Relaxed point defects in CuPS (Pna21)

Each is one defect in a periodic cell, named by the atoms that it adds and removes. Nearby atoms may have rearranged, and its site needn't be the most stable one. Unless it was free, the lattice is the bulk crystal's, which may come from another functional.

One S vacancy (Cu32P32S31, charge -3, atomic moments summing to 0.7 μB), loosely relaxed in r2SCAN:
95
Lattice="7.2844 0 10.3393 -7.2844 0 10.3393 7.2844 -10.9525 0" pbc="T T T"
P 6.468 -10.009 1.331
P 8.383 -10.121 2.569
P 4.497 -6.318 2.593
Cu 1.027 -2.789 2.574
S 8.18 -8.379 3.79
S 4.527 -8.039 3.771
P 4.603 -4.44 3.805
P 0.909 -0.966 3.865
S 1.041 -4.622 4.042
Cu 2.634 -8.234 5.127
Cu 6.343 -8.186 5.175
P 2.833 -4.568 5.165
Cu 6.337 -4.499 5.172
P -0.824 -0.904 5.161
Cu 2.618 -0.891 5.233
P 6.358 -10.029 6.425
P 2.708 -6.4 6.386
S 2.812 -2.852 6.375
S -0.824 -2.651 6.351
S 2.637 -10.056 6.626
S 6.301 -6.298 6.584
S 9.929 -10.119 6.689
P 4.505 -6.34 7.706
Cu -2.669 -2.799 7.701
Cu 4.602 -10.072 7.765
P 8.124 -10.111 7.799
Cu 11.93 -10.094 7.794
Cu 0.99 -6.392 7.78
Cu 8.25 -6.447 7.762
Cu 0.983 -2.745 7.805
Cu 4.699 -2.69 7.76
S 4.547 -8.042 8.871
S 8.14 -8.376 8.999
S 0.98 -8.319 9.002
P -2.675 -4.584 9.003
P 4.61 -4.536 8.988
S -2.658 -0.968 9.101
P 0.921 -0.922 9.099
S 8.303 -4.68 9.196
S 1.016 -4.633 9.233
S 4.719 -0.866 9.267
Cu -4.391 -0.036 10.192
P 2.826 -4.657 10.326
P 10.088 -4.637 10.331
Cu 6.302 -8.273 10.4
Cu 9.999 -8.329 10.401
Cu -0.905 -8.194 10.37
Cu 6.339 -4.593 10.354
Cu -0.956 -4.548 10.389
Cu 2.711 -0.852 10.4
P -0.99 -0.786 10.36
P 6.515 -0.833 10.4
Cu 2.842 -8.479 10.458
S -4.537 -2.871 11.356
S 2.786 -2.918 11.493
S -0.91 -2.556 11.519
S 6.447 -2.614 11.521
P 2.717 -6.528 11.551
P 9.997 -6.448 11.592
P 5.741 -10.02 11.661
S -0.983 -6.317 11.832
S 6.282 -6.345 11.803
S 10.082 -10.107 11.876
Cu 3.442 -10.09 12.361
P 8.059 -10.122 12.793
P 4.475 -6.397 12.908
Cu 0.964 -2.736 12.921
Cu 4.615 -2.728 12.928
Cu -2.81 -2.622 12.884
Cu 12.023 -10.063 13.009
Cu 1.015 -6.423 12.951
Cu 8.262 -6.411 12.95
S 4.458 -8.201 13.938
S -3.159 -0.685 13.973
S 8.123 -8.396 14.065
P 4.607 -4.579 14.171
P 0.988 -0.906 14.188
S 1.041 -4.642 14.372
S 4.64 -0.886 14.411
Cu 6.25 -8.24 15.436
Cu 2.724 -8.272 15.508
P 2.818 -4.634 15.507
Cu 6.348 -4.631 15.529
P -0.8 -0.842 15.494
Cu 2.713 -0.882 15.567
S 2.779 -2.9 16.669
S -0.746 -2.578 16.743
P 6.381 -10.027 16.773
P 2.722 -6.469 16.765
S 6.291 -6.402 16.966
P 8.137 -10.034 18.111
P 4.512 -6.396 18.105
Cu 1.053 -2.721 18.229
S 4.547 -8.112 19.297
P 1.103 -0.845 19.456

One interstitial Cu atom (Cu33P32S32, charge +1), relaxed in r2SCAN:
97
Lattice="7.2844 0 10.3393 -7.2844 0 10.3393 7.2844 -10.9525 0" pbc="T T T"
P 6.328 -10.016 1.253
P 8.115 -10.093 2.576
P 4.476 -6.356 2.575
Cu 0.975 -2.786 2.577
S 8.157 -8.355 3.742
S 4.489 -8.077 3.751
P 4.583 -4.529 3.809
P 0.946 -0.954 3.825
S 1.002 -4.619 4.042
Cu 6.313 -8.184 5.135
P 2.801 -4.606 5.148
Cu 2.632 -8.279 5.157
P -0.842 -0.878 5.155
Cu 2.671 -0.887 5.182
Cu 6.22 -4.587 5.256
S 2.783 -2.877 6.323
S -0.869 -2.603 6.33
P 6.314 -10.004 6.393
P 2.684 -6.434 6.386
S 2.602 -10.12 6.614
S 9.914 -10.11 6.637
S 6.287 -6.378 6.629
P 8.1 -10.082 7.72
Cu 4.574 -10.035 7.737
Cu 0.947 -6.39 7.734
P 4.476 -6.381 7.699
Cu 0.975 -2.779 7.729
Cu 4.625 -2.679 7.735
Cu 11.895 -10.084 7.756
Cu 8.233 -6.399 7.818
Cu -2.668 -2.699 7.764
S 0.833 -8.363 8.891
S 8.126 -8.382 8.929
S 4.462 -8.077 8.914
P 4.63 -4.556 8.916
P -2.687 -4.548 8.994
P 0.914 -0.937 8.965
S 0.992 -4.634 9.168
S 8.291 -4.628 9.222
S 4.637 -0.855 9.221
S -2.683 -0.83 9.17
P 2.833 -4.644 10.174
Cu 2.613 -8.276 10.337
Cu 6.272 -8.171 10.314
Cu 9.957 -8.25 10.318
Cu -0.952 -4.65 10.338
Cu 6.308 -4.596 10.34
P 10.095 -4.606 10.327
Cu -4.622 -0.877 10.348
P 6.437 -0.879 10.337
P -0.895 -0.84 10.267
Cu 2.63 -0.734 10.325
Cu -0.961 -8.174 10.366
S 2.885 -2.838 11.307
S -0.954 -2.594 11.396
S -4.516 -2.871 11.483
S 6.421 -2.623 11.504
P 6.308 -10.001 11.563
P 2.707 -6.406 11.555
P 9.982 -6.422 11.57
S 2.624 -10.1 11.803
S 9.92 -10.042 11.823
S -0.99 -6.336 11.826
S 6.29 -6.343 11.786
Cu 0.975 -2.323 12.423
Cu 4.597 -10.085 12.932
P 8.1 -10.045 12.902
P 4.522 -6.407 12.912
Cu 8.255 -6.35 12.927
Cu -2.689 -2.702 12.904
Cu 11.894 -10.074 12.959
Cu 0.99 -6.356 12.954
Cu 2.453 -4.242 12.999
Cu 4.637 -2.713 12.97
S 8.119 -8.325 14.077
S 4.498 -8.111 14.091
P 0.96 -0.931 14.122
P 4.566 -4.589 14.196
S -2.649 -0.88 14.368
S 4.633 -0.869 14.397
S 1.009 -4.773 14.635
Cu 2.663 -8.288 15.523
Cu 6.304 -8.176 15.509
Cu 6.328 -4.574 15.531
P -0.85 -0.896 15.465
Cu 2.654 -0.926 15.523
P 2.829 -4.693 15.67
P 6.323 -10.028 16.72
S 2.789 -2.889 16.714
S -0.851 -2.598 16.671
P 2.716 -6.509 16.852
S 6.257 -6.343 16.96
P 8.093 -10.099 18.07
P 4.496 -6.394 18.13
Cu 0.98 -2.795 18.11
S 4.531 -8.121 19.287
P 0.931 -0.953 19.339

One interstitial Cu atom (Cu33P32S32, charge -1), relaxed in r2SCAN:
97
Lattice="7.2844 0 10.3393 -7.2844 0 10.3393 7.2844 -10.9525 0" pbc="T T T"
P 6.312 -10.024 1.223
P 8.102 -10.108 2.556
P 4.49 -6.336 2.561
Cu 0.973 -2.779 2.592
S 4.497 -8.066 3.729
P 4.582 -4.515 3.82
P 0.933 -0.944 3.841
S 1.002 -4.598 4.076
Cu 2.657 -8.295 5.148
Cu 6.36 -8.211 5.076
P 2.808 -4.609 5.171
Cu 6.327 -4.582 5.157
P -0.854 -0.852 5.164
Cu 2.637 -0.891 5.232
S -0.891 -2.584 6.312
P 6.323 -9.989 6.386
P 2.684 -6.461 6.374
S 2.763 -2.889 6.365
S 6.33 -6.407 6.507
S 2.599 -10.112 6.648
S 9.886 -10.08 6.656
P 4.528 -6.446 7.609
Cu 4.6 -10.079 7.744
P 8.078 -10.044 7.746
Cu 8.234 -6.3 7.747
Cu -2.712 -2.694 7.711
Cu 4.618 -2.703 7.749
Cu 11.822 -10.107 7.85
Cu 0.987 -6.385 7.756
Cu 0.894 -2.771 7.756
P 4.748 -4.659 8.781
S 0.856 -8.347 8.929
S 8.102 -8.298 8.893
S 4.51 -8.103 8.868
P -2.773 -4.52 8.974
P 0.932 -0.924 8.979
S 0.755 -4.602 9.057
S -2.649 -0.86 9.196
S 8.226 -4.625 9.26
S 4.587 -0.92 9.267
Cu 2.659 -8.378 10.325
Cu -0.99 -8.169 10.337
Cu 6.294 -8.182 10.324
Cu 9.9 -8.18 10.28
Cu -1.068 -4.614 10.319
P 10.058 -4.6 10.321
Cu -4.623 -0.901 10.323
P -0.86 -0.877 10.324
P 6.419 -0.908 10.338
Cu 6.257 -4.759 10.431
Cu 2.568 -0.755 10.406
Cu 1.928 -3.554 10.492
P 3.806 -4.707 10.697
P 2.888 -6.521 11.517
S -4.525 -2.866 11.489
S -0.94 -2.605 11.493
S 6.426 -2.628 11.507
P 6.298 -10.012 11.57
P 9.973 -6.398 11.584
S 2.626 -10.16 11.813
S 9.859 -9.916 11.823
S -0.998 -6.316 11.782
S 6.345 -6.46 11.898
S 2.688 -2.275 12.021
Cu 1.076 -6.343 12.808
Cu 4.597 -10.103 12.947
Cu 11.862 -10.052 12.919
P 8.072 -10.045 12.927
Cu -2.715 -2.662 12.948
P 4.499 -6.484 12.981
Cu 8.308 -6.365 13.015
Cu 0.767 -2.761 13.025
Cu 4.667 -2.645 12.993
S 0.873 -8.335 13.997
P 4.59 -4.565 14.128
S 8.103 -8.347 14.154
S 4.512 -8.175 14.179
P 0.847 -0.906 14.222
S 0.998 -4.672 14.345
S -2.677 -0.843 14.435
S 4.643 -0.809 14.417
Cu 2.614 -8.279 15.507
P 2.805 -4.622 15.454
Cu 6.29 -4.593 15.526
Cu 2.634 -0.877 15.518
Cu 6.301 -8.189 15.583
P -0.888 -0.823 15.554
S 2.745 -2.891 16.629
P 2.665 -6.425 16.728
S -0.869 -2.598 16.658
P 6.275 -10 16.845
S 6.247 -6.336 16.978
P 8.086 -10.089 18.111
P 4.446 -6.35 18.07
Cu 0.957 -2.82 18.091
S 4.477 -8.068 19.263
P 0.918 -0.969 19.332

One interstitial Cu atom (Cu33P32S32, charge -3), loosely relaxed in r2SCAN:
97
Lattice="7.2844 0 10.3393 -7.2844 0 10.3393 7.2844 -10.9525 0" pbc="T T T"
P 6.336 -10.009 1.231
Cu 0.968 -2.613 2.502
P 8.135 -10.004 2.587
P 4.447 -6.4 2.566
S 4.61 -8.161 3.693
P 4.562 -4.606 3.805
P 0.944 -0.854 3.83
S 0.932 -4.334 4.001
P 2.721 -4.645 5.082
P -0.874 -0.817 5.143
Cu 6.35 -8.099 5.201
Cu 6.267 -4.546 5.215
Cu 2.662 -0.941 5.21
Cu 3.046 -8.625 5.297
P 2.595 -6.573 6.19
S 2.82 -2.963 6.338
S -0.897 -2.561 6.28
P 6.318 -9.965 6.41
S 9.885 -10.16 6.694
S 6.284 -6.277 6.672
S 2.648 -10.273 6.761
Cu 0.958 -2.772 7.649
P 8.086 -10.107 7.747
Cu 11.959 -10.077 7.723
Cu 8.28 -6.374 7.744
Cu -2.738 -2.74 7.677
Cu 4.631 -10.017 7.806
Cu 1.103 -6.428 7.797
P 4.435 -6.251 7.769
Cu 4.681 -2.721 7.761
S 0.865 -8.384 8.934
S 8.114 -8.362 8.905
S 4.494 -8.032 8.919
P 0.945 -0.988 8.948
P -2.745 -4.52 9.002
S 1.026 -4.583 9.118
P 4.68 -4.49 9.103
S -2.678 -0.94 9.111
S 8.284 -4.639 9.222
S 4.701 -0.826 9.192
P -0.888 -1.016 10.206
Cu 9.916 -8.265 10.34
Cu -0.981 -8.184 10.302
Cu 2.664 -8.196 10.32
Cu 6.265 -8.236 10.34
Cu -0.953 -4.654 10.286
P 10.074 -4.596 10.334
P 2.81 -4.52 10.269
Cu 2.692 -0.866 10.297
P 6.503 -0.877 10.337
Cu -4.531 -0.801 10.425
Cu 6.407 -4.644 10.479
P 6.246 -10.195 11.415
S -0.832 -2.702 11.439
P 2.631 -6.295 11.477
S -4.506 -2.862 11.484
S 2.759 -2.813 11.481
S 6.393 -2.594 11.53
P 9.915 -6.422 11.578
S 9.839 -10.093 11.771
S 2.675 -9.993 11.836
S -1.038 -6.364 11.778
S 6.192 -6.453 11.901
P 7.912 -10.107 12.783
Cu -2.65 -2.87 12.793
Cu 4.649 -10.272 12.926
Cu 11.84 -10.131 12.851
P 4.231 -6.379 12.928
Cu 0.939 -6.314 12.897
Cu 1.003 -2.844 12.925
Cu 4.595 -2.611 12.923
Cu 8.258 -6.134 12.958
Cu 6.736 -8.251 13.377
S 0.939 -8.278 14.106
P 4.498 -4.504 14.079
P 0.851 -0.952 14.068
S -2.729 -1.141 14.28
S 0.959 -4.633 14.405
S 4.597 -0.816 14.4
S 4.834 -8.838 14.71
S 8.548 -7.529 14.74
Cu 6.227 -4.591 15.441
P -0.948 -0.842 15.351
Cu 2.745 -8.352 15.525
P 2.792 -4.614 15.464
Cu 2.561 -0.85 15.458
Cu 6.676 -7.744 15.848
P 6.029 -9.81 16.355
S 2.735 -2.879 16.617
S -0.846 -2.509 16.644
P 2.703 -6.458 16.696
S 6.271 -6.057 17.172
P 8.026 -10.162 18.1
P 4.424 -6.316 18.106
Cu 0.972 -2.761 18.112
S 4.47 -8.076 19.236
P 1.009 -0.968 19.435

One interstitial Cu atom (Cu33P32S32, charge -2, atomic moments summing to 0.7 μB), loosely relaxed in r2SCAN:
97
Lattice="7.2844 0 10.3393 -7.2844 0 10.3393 7.2844 -10.9525 0" pbc="T T T"
P 6.318 -10.027 1.227
P 8.107 -10.113 2.557
P 4.497 -6.329 2.553
Cu 0.96 -2.785 2.591
S 4.508 -8.062 3.719
P 4.582 -4.511 3.817
P 0.926 -0.947 3.837
S 0.999 -4.608 4.076
Cu 2.681 -8.291 5.148
Cu 6.363 -8.217 5.066
P 2.807 -4.62 5.174
Cu 6.329 -4.569 5.151
Cu 2.628 -0.887 5.228
P -0.868 -0.847 5.155
S -0.896 -2.579 6.304
P 6.319 -9.988 6.38
P 2.7 -6.466 6.384
S 2.76 -2.891 6.353
S 6.328 -6.414 6.479
S 2.598 -10.117 6.646
S 9.881 -10.081 6.66
P 4.551 -6.421 7.627
Cu 4.6 -10.077 7.743
P 8.068 -10.046 7.75
Cu 8.217 -6.284 7.742
Cu 0.892 -2.755 7.735
Cu -2.715 -2.697 7.708
Cu 0.993 -6.375 7.756
Cu 4.61 -2.716 7.753
Cu 11.812 -10.117 7.868
P 4.779 -4.671 8.796
S 0.868 -8.343 8.925
S 8.099 -8.291 8.884
S 4.512 -8.101 8.869
S 0.741 -4.576 9.031
P -2.76 -4.523 8.975
P 0.939 -0.93 8.979
S -2.648 -0.865 9.19
S 8.218 -4.617 9.266
S 4.587 -0.935 9.272
Cu 2.668 -8.374 10.327
Cu -0.972 -8.174 10.337
Cu 6.3 -8.189 10.318
Cu 9.896 -8.152 10.268
Cu -1.059 -4.606 10.328
P 10.06 -4.59 10.31
Cu -4.617 -0.898 10.321
P -0.856 -0.889 10.325
P 6.422 -0.913 10.343
Cu 2.572 -0.741 10.402
Cu 6.261 -4.753 10.467
Cu 1.921 -3.52 10.481
P 3.778 -4.702 10.71
P 2.89 -6.511 11.511
S -4.533 -2.859 11.491
S -0.972 -2.616 11.497
S 6.407 -2.625 11.521
P 6.308 -10.017 11.562
P 9.977 -6.381 11.582
S 2.635 -10.155 11.811
S 9.865 -9.883 11.805
S -0.984 -6.318 11.778
S 6.362 -6.485 11.902
S 2.646 -2.222 12.053
Cu 1.083 -6.35 12.806
Cu 4.61 -10.091 12.947
P 8.084 -10.063 12.918
Cu 11.858 -10.053 12.913
P 4.501 -6.491 12.957
Cu 8.319 -6.384 13.027
Cu 0.73 -2.797 13.02
Cu 4.628 -2.66 12.986
Cu -2.735 -2.644 12.963
S 0.881 -8.342 13.998
P 4.591 -4.577 14.124
S 8.121 -8.371 14.165
S 4.526 -8.171 14.192
P 0.847 -0.933 14.206
S 1.004 -4.685 14.35
S -2.681 -0.83 14.443
S 4.63 -0.811 14.407
Cu 2.62 -8.279 15.508
P 2.814 -4.638 15.456
Cu 6.286 -4.596 15.528
Cu 2.624 -0.885 15.517
Cu 6.314 -8.204 15.587
P -0.882 -0.814 15.559
S 2.744 -2.9 16.63
P 2.66 -6.43 16.74
S -0.877 -2.594 16.663
P 6.268 -10 16.863
S 6.248 -6.343 16.978
P 8.084 -10.092 18.116
P 4.45 -6.351 18.075
Cu 0.952 -2.824 18.089
S 4.485 -8.068 19.272
P 0.923 -0.972 19.331

One interstitial P atom (Cu32P33S32, charge +1), loosely relaxed in r2SCAN:
97
Lattice="7.2844 0 10.3393 -7.2844 0 10.3393 7.2844 -10.9525 0" pbc="T T T"
P 6.387 -10.1 0.817
P 4.481 -6.382 2.581
Cu 0.87 -2.535 2.581
Cu 5.269 -10.055 2.748
P 7.534 -9.925 3.43
S 4.536 -8.125 3.765
P 4.596 -4.555 3.807
S 0.99 -4.562 4.005
S 8.233 -8.122 4.147
P 0.847 -0.945 4.169
Cu 2.68 -8.264 5.136
P 2.781 -4.63 5.107
Cu 6.333 -4.589 5.149
Cu 6.239 -8.074 5.336
Cu 2.744 -0.942 5.295
P -0.927 -1.002 5.413
S 2.735 -2.94 6.329
P 2.688 -6.426 6.383
P 6.286 -10.022 6.49
S -0.94 -2.742 6.499
S 2.639 -10.088 6.615
S 9.914 -10.104 6.646
S 6.288 -6.251 6.677
Cu 4.574 -2.779 7.64
Cu 11.891 -10.047 7.741
P 4.478 -6.307 7.728
Cu 4.554 -10.073 7.842
P 8.105 -10.074 7.78
Cu 8.258 -6.353 7.808
Cu 0.972 -6.31 7.754
Cu -2.76 -2.753 7.835
Cu 0.965 -2.799 7.801
S 0.829 -8.332 8.842
S 8.178 -8.343 8.937
S 4.563 -8.038 8.867
P 4.575 -4.523 8.997
S 4.529 -0.961 9.03
P 0.961 -0.943 9.013
P -2.689 -4.546 9.089
S 0.997 -4.614 9.246
S -2.638 -0.901 9.211
S 8.285 -4.618 9.253
P 6.332 -0.984 10.044
Cu 2.692 -8.025 10.101
Cu -1.013 -8.077 10.229
Cu 6.331 -8.173 10.338
P 2.797 -4.555 10.347
Cu -4.658 -0.857 10.338
P -0.839 -0.895 10.335
Cu 9.966 -8.31 10.4
Cu -0.945 -4.64 10.426
Cu 6.297 -4.595 10.365
P 10.071 -4.61 10.379
Cu 2.68 -0.798 10.374
S 6.363 -2.574 11.426
S 2.909 -9.799 11.482
S -4.533 -2.858 11.532
S 2.775 -2.82 11.498
S -0.866 -2.611 11.518
P 6.382 -10.015 11.571
P 2.663 -6.384 11.576
P 9.966 -6.442 11.611
S -0.978 -6.408 11.839
S 6.28 -6.347 11.795
P 1.079 -10.633 11.938
S 10.044 -10.101 11.903
Cu 4.642 -10.082 12.929
P 8.175 -10.078 12.896
P 4.473 -6.357 12.89
Cu 0.982 -2.775 12.913
Cu -2.689 -2.706 12.912
Cu 4.608 -2.698 12.919
Cu 0.979 -6.394 12.998
Cu 8.232 -6.362 12.965
S 8.141 -8.357 14.084
S 4.507 -8.093 14.072
P 4.607 -4.547 14.14
P 0.954 -0.941 14.146
S 1.03 -4.595 14.377
S -2.665 -0.863 14.364
S 4.682 -0.898 14.443
Cu 6.287 -8.132 15.502
P 2.83 -4.589 15.48
Cu 6.327 -4.623 15.507
P -0.839 -0.865 15.46
Cu 2.677 -0.876 15.504
Cu 2.856 -8.225 15.658
S 2.804 -2.867 16.648
S -0.861 -2.599 16.618
P 6.325 -9.993 16.711
P 2.709 -6.359 16.796
S 6.261 -6.319 16.995
P 8.11 -10.087 18.018
Cu 1.003 -2.86 18.025
P 4.472 -6.309 18.117
S 4.454 -8.072 19.23
P 0.95 -1.002 19.211

One interstitial P atom (Cu32P33S32, charge +3), loosely relaxed in r2SCAN:
97
Lattice="7.2844 0 10.3393 -7.2844 0 10.3393 7.2844 -10.9525 0" pbc="T T T"
S 2.755 -2.9 1.187
P 6.291 -10.02 1.281
P 4.465 -6.345 2.596
Cu 0.943 -2.796 2.623
P 7.992 -10.134 2.702
S 8.128 -8.349 3.772
S 4.482 -8.076 3.778
P 4.586 -4.52 3.826
P 0.889 -0.99 3.92
S 0.985 -4.606 4.059
P 2.79 -4.569 5.147
Cu 6.388 -4.505 5.089
Cu 2.659 -8.219 5.196
Cu 6.298 -8.136 5.17
P -0.877 -0.895 5.22
Cu 2.648 -0.893 5.242
P 6.304 -9.986 6.414
P 2.695 -6.358 6.41
S 2.788 -2.865 6.357
S -0.901 -2.612 6.397
S 6.368 -6.234 6.54
S 2.602 -10.074 6.643
S 9.882 -10.076 6.664
P 4.56 -6.162 7.587
Cu 4.654 -2.621 7.743
Cu 4.561 -10.154 7.75
P 8.076 -10.088 7.756
Cu 11.857 -10.059 7.775
Cu 8.276 -6.353 7.774
Cu 0.966 -2.774 7.75
Cu -2.731 -2.692 7.761
Cu 1.023 -6.417 7.883
S 4.61 -7.962 8.643
S 8.137 -8.331 8.937
S 0.736 -8.4 8.965
P -2.692 -4.518 9.033
P 4.652 -4.452 8.98
P 0.943 -0.945 9.013
S 1.012 -4.58 9.223
S 8.294 -4.639 9.241
S -2.679 -0.865 9.235
S 4.64 -0.829 9.236
Cu 2.695 -7.839 9.773
Cu 9.948 -8.254 10.342
Cu 6.285 -8.238 10.268
P 2.831 -4.534 10.282
Cu -4.646 -0.97 10.335
P -0.86 -0.915 10.31
P 6.435 -0.876 10.347
Cu -1.069 -8.154 10.423
Cu -0.953 -4.59 10.385
Cu 6.337 -4.582 10.397
P 10.088 -4.619 10.357
Cu 2.674 -0.874 10.374
P 4.219 -8.914 11.152
P 2.708 -6.406 11.521
S 2.806 -2.857 11.508
S -0.866 -2.595 11.52
S 6.427 -2.599 11.525
P 6.37 -10.051 11.627
P 9.97 -6.439 11.605
S 9.926 -10.088 11.821
S -1.012 -6.331 11.828
S 6.309 -6.339 11.811
S 2.517 -10.397 12.002
Cu 1.006 -6.417 12.905
P 4.499 -6.359 12.906
Cu 0.99 -2.776 12.913
Cu -2.686 -2.695 12.916
Cu 4.622 -2.697 12.941
P 8.198 -10.065 13.003
Cu 11.866 -10.07 13.01
Cu 8.249 -6.363 12.98
Cu 4.595 -10.088 13.05
S 8.142 -8.334 14.141
S 4.504 -8.045 14.196
P 4.623 -4.548 14.167
P 0.97 -0.959 14.189
S 1.056 -4.638 14.313
S -2.646 -0.883 14.424
S 4.626 -0.889 14.427
Cu 2.65 -8.268 15.534
P 2.819 -4.616 15.477
P -0.817 -0.864 15.511
Cu 6.32 -8.133 15.578
Cu 6.326 -4.572 15.578
Cu 2.674 -0.9 15.584
S 2.756 -2.902 16.676
S -0.844 -2.59 16.654
P 6.311 -10.011 16.764
P 2.714 -6.42 16.757
S 6.313 -6.311 17.026
P 8.088 -10.113 18.077
P 4.496 -6.336 18.102
Cu 0.973 -2.83 18.112
S 4.487 -8.073 19.261
P 0.917 -0.97 19.327

One interstitial P atom (Cu32P33S32, charge -1), loosely relaxed in r2SCAN:
97
Lattice="7.2844 0 10.3393 -7.2844 0 10.3393 7.2844 -10.9525 0" pbc="T T T"
P 6.341 -10.121 0.833
S 2.714 -2.842 1.19
P 4.466 -6.378 2.607
Cu 0.837 -2.564 2.613
Cu 5.167 -10.137 2.731
P 7.423 -9.959 3.451
S 4.537 -8.104 3.772
P 4.577 -4.531 3.811
S 0.992 -4.567 4.026
S 8.283 -8.164 4.116
P 0.804 -0.955 4.194
P 2.781 -4.62 5.139
Cu 2.682 -8.25 5.15
Cu 6.318 -4.597 5.15
Cu 6.298 -8.111 5.329
Cu 2.698 -0.901 5.313
P -0.912 -1.001 5.454
S 2.737 -2.93 6.347
P 2.682 -6.42 6.402
P 6.282 -10.02 6.54
S -0.959 -2.752 6.54
S 2.637 -10.083 6.629
S 9.902 -10.088 6.698
S 6.279 -6.263 6.677
Cu 4.572 -2.786 7.657
P 8.095 -10.068 7.81
Cu 11.893 -10.039 7.766
Cu 8.253 -6.353 7.802
Cu 0.967 -6.276 7.765
P 4.472 -6.307 7.751
Cu 0.954 -2.791 7.819
Cu 4.539 -10.07 7.864
Cu -2.786 -2.758 7.854
S 0.825 -8.318 8.838
S 4.537 -8.026 8.898
S 8.172 -8.331 8.966
P 4.582 -4.524 9.015
S 4.5 -0.966 9.026
P 0.959 -0.935 9.038
P -2.705 -4.541 9.113
S -2.638 -0.904 9.238
S 0.987 -4.599 9.274
S 8.287 -4.624 9.259
P 6.305 -0.962 10.043
Cu 2.667 -8.015 10.132
Cu 6.324 -8.17 10.345
Cu -1.007 -8.104 10.257
Cu -4.682 -0.846 10.27
Cu 9.963 -8.32 10.428
Cu 6.304 -4.591 10.379
P 10.071 -4.607 10.401
P 2.799 -4.547 10.369
P -0.85 -0.885 10.352
Cu 2.675 -0.768 10.393
Cu -0.96 -4.615 10.453
S 6.359 -2.574 11.419
S 2.842 -9.795 11.484
S 2.774 -2.802 11.513
S -0.881 -2.596 11.548
P 6.347 -10.01 11.581
P 2.656 -6.37 11.586
P 9.959 -6.44 11.627
S -0.993 -6.4 11.847
S 6.271 -6.341 11.811
S 10.047 -10.098 11.949
P 1.026 -10.743 11.955
Cu 4.585 -10.096 12.899
P 8.147 -10.076 12.907
P 4.465 -6.355 12.909
Cu 0.981 -2.772 12.93
Cu -2.733 -2.681 12.919
Cu 4.622 -2.675 12.937
Cu 0.97 -6.414 13.002
Cu 8.227 -6.365 12.983
S 8.132 -8.357 14.105
S 4.509 -8.093 14.067
P 4.596 -4.533 14.152
P 0.926 -0.933 14.169
S 1.025 -4.602 14.391
S -2.714 -0.84 14.381
S 4.655 -0.915 14.497
Cu 6.271 -8.126 15.512
P 2.823 -4.594 15.5
Cu 6.318 -4.613 15.517
P -0.878 -0.854 15.468
Cu 2.648 -0.88 15.529
Cu 2.864 -8.234 15.669
S -0.885 -2.6 16.618
P 6.311 -9.983 16.721
S 2.776 -2.871 16.672
P 2.721 -6.372 16.806
S 6.256 -6.312 17.007
P 8.1 -10.075 18.028
Cu 0.969 -2.862 18.034
P 4.462 -6.307 18.136
P 0.912 -0.993 19.196
S 4.459 -8.063 19.254

One interstitial P atom (Cu32P33S32, charge -3), loosely relaxed in r2SCAN:
97
Lattice="7.2844 0 10.3393 -7.2844 0 10.3393 7.2844 -10.9525 0" pbc="T T T"
P 6.369 -9.969 1.193
P 8.131 -10.096 2.564
P 4.444 -6.329 2.59
Cu 1.092 -2.771 2.615
S 4.487 -8.071 3.748
P 4.584 -4.522 3.814
P 0.959 -0.927 3.858
S 1.021 -4.594 4.057
Cu 2.616 -8.315 5.143
Cu 6.385 -8.244 5.083
Cu 6.37 -4.583 5.105
P 2.823 -4.598 5.152
P -0.789 -0.835 5.217
Cu 2.707 -0.807 5.187
P 2.645 -6.462 6.341
S 2.838 -2.835 6.294
P 6.366 -9.997 6.445
S -0.838 -2.584 6.352
S 6.359 -6.414 6.464
S 2.563 -10.087 6.637
S 9.933 -10.049 6.668
P 4.537 -6.477 7.518
Cu 4.568 -10.134 7.724
Cu 8.255 -6.333 7.739
Cu -2.666 -2.735 7.746
Cu 1.038 -2.612 7.655
Cu 11.886 -10.138 7.831
P 8.139 -10.025 7.789
Cu 0.996 -6.262 7.775
Cu 4.65 -2.736 7.759
S 4.613 -8.138 8.805
P 4.578 -4.731 8.779
S 8.147 -8.291 8.943
P -2.686 -4.575 8.986
P 1.014 -0.881 9.028
S 0.957 -4.376 9.088
S 8.237 -4.643 9.247
S -2.583 -0.896 9.204
S 4.663 -0.93 9.27
S 1.056 -7.779 9.458
P 2.745 -5.074 9.929
Cu 2.909 -8.871 10.213
Cu -4.617 -0.804 10.216
Cu 9.96 -8.206 10.337
Cu -0.947 -4.631 10.331
Cu 6.196 -4.633 10.304
P 10.08 -4.623 10.307
P -0.795 -0.867 10.348
P 6.534 -0.851 10.319
Cu -0.984 -8.055 10.398
Cu 6.28 -8.106 10.397
Cu 2.702 -0.799 10.425
P 2.273 -6.851 11.039
P 3.923 -4.017 11.348
S -4.474 -2.86 11.415
S -0.824 -2.626 11.491
S 6.57 -2.526 11.518
P 6.318 -9.989 11.581
P 9.93 -6.392 11.601
S 6.204 -6.301 11.835
S 2.703 -10.31 11.924
S 9.903 -9.985 11.85
S -1.029 -6.269 11.901
S 2.768 -2.424 12
P 4.203 -6.031 12.75
Cu 1.123 -6.346 12.849
P 8.082 -10.04 12.938
Cu 11.936 -10.042 12.905
Cu 8.175 -6.336 12.934
Cu -2.679 -2.734 12.857
Cu 4.693 -9.994 13.044
Cu 0.84 -2.762 13.077
Cu 4.836 -2.485 13.145
S 0.91 -8.352 14.033
S 8.093 -8.32 14.104
S 4.503 -8.067 14.13
P 0.889 -0.892 14.221
P 4.679 -4.442 14.272
S -2.657 -0.939 14.312
S 1.093 -4.67 14.358
S 4.694 -0.705 14.502
Cu 2.739 -8.278 15.504
Cu 6.242 -8.259 15.502
P 2.911 -4.571 15.522
P -0.917 -0.898 15.477
Cu 2.655 -0.876 15.549
Cu 6.396 -4.666 15.625
S -0.849 -2.647 16.645
P 6.259 -10.105 16.711
P 2.713 -6.417 16.742
S 2.768 -2.844 16.697
S 6.31 -6.445 17.005
P 7.944 -10.051 18.047
P 4.495 -6.395 18.083
Cu 0.98 -2.866 18.105
P 0.918 -0.951 19.23
S 4.535 -8.11 19.297
